Relaxed surfaces of Lu2SI2 (R-3m)

Miller indices refer to the conventional cell with roughly a = 4.0 Å, c = 31.9 Å. A slab's termination, or an adsorbate's site, needn't be the most stable one. Unless it was free, the lattice is the bulk crystal's, which may come from another functional.

A (0001) slab (2 I, 2 Lu and 1 S atoms), relaxed in r2SCAN:
5
Lattice="3.9886 0 0 -1.9943 3.4543 0 0 0 21.9176" pbc="T T F"
I 0 0 7.623
Lu 1.994 1.151 9.627
S 0 2.303 10.959
Lu 0 0 12.291
I 1.994 1.151 14.294

A (10-17) slab (12 I, 12 Lu and 6 S atoms), relaxed in r2SCAN:
30
Lattice="3.9886 0 0 -1.9943 13.2672 0 0 0 36.6738" pbc="T T F"
I 1.994 4.847 7.88
Lu 0 5.309 10.042
I 0 8.212 10.276
S 1.994 4.781 11.651
Lu 1.994 7.368 12.519
I 1.994 10.376 13.09
Lu 0 4.7 13.366
S 0 7.101 14.257
I 1.994 3.497 15.283
Lu 0 9.504 15.252
Lu 1.994 6.626 15.924
I 0 12.478 15.876
S 1.994 9.071 16.955
I 0 5.711 18.031
Lu 1.994 11.52 17.992
I 0 1.261 18.642
Lu 0 8.719 18.682
S 0 11.168 19.719
Lu 1.994 0.346 20.75
I 1.994 7.761 20.798
I 1.994 3.474 21.391
Lu 1.994 10.734 21.422
S 1.994 13.138 22.417
Lu 0 2.272 23.308
I 0 9.863 23.583
Lu 0 12.871 24.155
S 1.994 2.191 25.022
I 1.994 12.026 26.398
Lu 0 1.663 26.632
I 1.994 2.124 28.793

A (01-11) slab (20 I, 20 Lu and 10 S atoms), relaxed in r2SCAN:
50
Lattice="3.9886 0 0 -1.9943 31.8029 0 0 0 29.3946" pbc="T T F"
I -0.001 23.124 6.922
I 0.001 12.711 8.231
Lu 1.993 21.954 8.803
I -0.001 2.004 9.365
S -0.001 20.456 9.591
Lu 1.995 11.428 10.038
S 0.001 9.892 10.748
Lu 1.993 19.22 10.79
I 1.994 23.906 10.965
Lu 1.993 0.725 11.174
I -0.001 17.014 11.319
Lu 1.995 8.565 11.84
S 1.993 30.997 11.893
Lu 0 21.742 11.995
I 1.995 13.251 12.31
I 0.001 6.357 12.361
Lu -0.001 29.674 12.987
S 1.994 20.365 13.091
Lu 0.001 11.068 13.219
I 1.994 2.554 13.441
I 1.994 27.466 13.51
Lu 0 18.845 13.931
S 1.995 9.583 14.124
Lu -0.001 0.374 14.363
I 0 23.537 14.501
I 1.994 16.741 14.894
Lu 0.001 8.101 15.032
S -0.001 30.695 15.27
Lu 1.995 21.433 15.464
I 0.001 12.812 15.884
I 1.995 5.921 15.953
Lu 1.994 29.21 16.175
S 0 19.913 16.304
Lu 1.995 10.604 16.407
I -0.001 2.118 17.034
I -0.001 27.027 17.084
Lu 1.995 18.536 17.4
S 0.001 9.281 17.502
Lu -0.001 31.713 17.555
I 1.995 23.263 18.075
Lu 1.995 7.75 18.221
I 0 16.371 18.43
Lu 0.001 21.057 18.605
S 1.994 30.386 18.647
Lu -0.001 28.85 19.357
S 1.995 19.822 19.804
I 0.001 6.471 20.03
Lu 0.001 18.324 20.592
I 1.994 27.567 21.163
I 1.995 17.154 22.473
